Relaxed crystal structures

K2Hf2S5 (C2/c), relaxed in r2SCAN+rVV10:
{"group": "C2/c", "cell": {"a": 10.89, "b": 7.382, "c": 12.106, "beta": 107.18}, "sites": [["K", "8f", 0.2078, 0.1597, 0.3111], ["Hf", "8f", 0.0919, 0.3366, 0.9414], ["S", "4e", 0, 0.8155, 0.25], ["S", "8f", 0.0253, 0.3753, 0.1172], ["S", "8f", 0.1992, 0.0422, 0.0394]]}

K2Hf2S5 (C2/m), relaxed in r2SCAN+rVV10:
{"group": "C2/m", "cell": {"a": 15.496, "b": 3.681, "c": 8.03, "beta": 101.76}, "sites": [["K", "4i", 0.0983, 0, 0.374], ["Hf", "4i", 0.1407, 0, 0.9094], ["S", "2a", 0, 0, 0], ["S", "4i", 0.599, 0, 0.6941], ["S", "4i", 0.698, 0, 0.1351]]}

K4Au6S5 (P-62c), relaxed in r2SCAN+rVV10:
{"group": "P-62c", "cell": {"a": 9.542, "c": 9.824}, "sites": [["K", "2a", 0, 0, 0], ["K", "6h", 0.0653, 0.4188, 0.25], ["Au", "12i", 0.1636, 0.717, 0.584], ["S", "4f", "1/3", "2/3", 0.0526], ["S", "6h", 0.2538, 0.2261, 0.25]]}

Cs3KS4 (Immm), relaxed in r2SCAN+rVV10:
{"group": "Immm", "cell": {"a": 5.083, "b": 6.14, "c": 18.793}, "sites": [["Cs", "2a", 0, 0, 0], ["Cs", "4j", 0.5, 0, 0.298], ["K", "2c", 0.5, 0.5, 0], ["S", "8l", 0, 0.3281, 0.3774]]}

Cs3KS4 (Pmm2), relaxed in r2SCAN+rVV10:
{"group": "Pmm2", "cell": {"a": 4.973, "b": 7.293, "c": 8.708}, "sites": [["K", "1b", 0, 0.5, 0.245], ["Cs", "1b", 0, 0.5, 0.7048], ["Cs", "1c", 0.5, 0, 0.2076], ["Cs", "1c", 0.5, 0, 0.7247], ["S", "2g", 0, 0.1454, -0.0301], ["S", "2h", 0.5, 0.3555, 0.4529]]}
